Relaxed point defects in TiMn3N4 (I-42m)

Each is one defect in a periodic cell, named by the atoms that it adds and removes. Nearby atoms may have rearranged, and its site needn't be the most stable one. Unless it was free, the lattice is the bulk crystal's, which may come from another functional.

One N vacancy (Mn30N39Ti10, net moment 31 μB), relaxed in r2SCAN:
79
Lattice="-8.9893 4.4946 0 -4.4946 -8.9893 0 4.4946 0 9.0244" pbc="T T T"
Ti -4.509 -8.977 0.002
Mn -6.72 -6.727 0.045
Ti -8.968 -4.483 0.049
Ti -4.453 -4.498 0.035
Mn -11.193 -2.234 0.002
Mn -6.71 -2.239 0.028
Mn -2.222 -2.228 0.008
Ti -8.963 0.011 0.034
Ti -4.482 0.013 0.029
Mn -6.725 2.28 0.049
N -5.545 -5.657 1.128
N -7.852 -3.319 1.117
N -3.354 -3.324 1.109
N -10.072 -1.154 1.116
N -5.58 -1.152 1.119
N -1.077 -1.117 1.101
N -7.875 1.165 1.125
N -3.38 1.168 1.122
N -10.078 -5.604 1.163
Mn -11.272 -4.398 2.248
Mn -4.484 -6.727 2.317
Mn -6.71 -4.484 2.284
Mn -2.236 -4.514 2.282
Mn -8.97 -2.234 2.289
Mn -4.466 -2.239 2.282
Mn 0.019 -2.22 2.286
Mn -6.724 0.013 2.286
Mn -2.207 0.025 2.28
Mn -4.465 2.262 2.289
N -10.079 -3.344 3.441
N -3.372 -1.127 3.442
N 1.132 -1.097 3.43
N -5.563 1.162 3.447
N -7.867 -5.627 3.452
N -3.375 -5.644 3.462
N -1.071 -3.353 3.45
N -5.558 -3.338 3.453
N -7.882 -1.13 3.46
N -1.07 1.17 3.46
Mn -8.965 -4.48 4.542
Ti -6.711 -2.231 4.538
Ti -2.219 -2.233 4.535
Mn -8.971 0.01 4.535
Mn -4.465 0.017 4.535
Mn 0.024 0.024 4.539
Ti -6.73 2.265 4.523
Ti -6.728 -6.721 4.559
Ti -2.224 -6.739 4.551
Mn -4.469 -4.477 4.56
N -3.324 -7.89 5.646
N -5.633 -5.558 5.648
N -1.109 -5.571 5.631
N -7.816 -3.382 5.623
N -3.306 -3.379 5.643
N -5.607 -1.073 5.624
N -1.122 -1.07 5.622
N -7.841 1.111 5.605
N -3.337 1.113 5.644
N -5.627 3.406 5.612
Mn -4.474 -6.725 6.807
Mn -6.731 -4.468 6.808
Mn -2.224 -4.489 6.804
Mn -8.954 -2.24 6.801
Mn -4.464 -2.23 6.798
Mn 0.007 -2.242 6.795
Mn -6.723 0.018 6.779
Mn -2.222 0.019 6.802
Mn 2.273 -0.007 6.8
Mn -4.493 2.274 6.808
N -1.126 -7.871 7.968
N -3.316 -5.584 7.981
N -5.616 -3.393 7.965
N -1.136 -3.396 7.976
N -7.812 -1.092 7.954
N -3.303 -1.092 7.976
N 1.153 -1.094 7.961
N -5.628 1.1 7.964
N -1.134 1.121 7.972
N -3.349 3.432 7.979
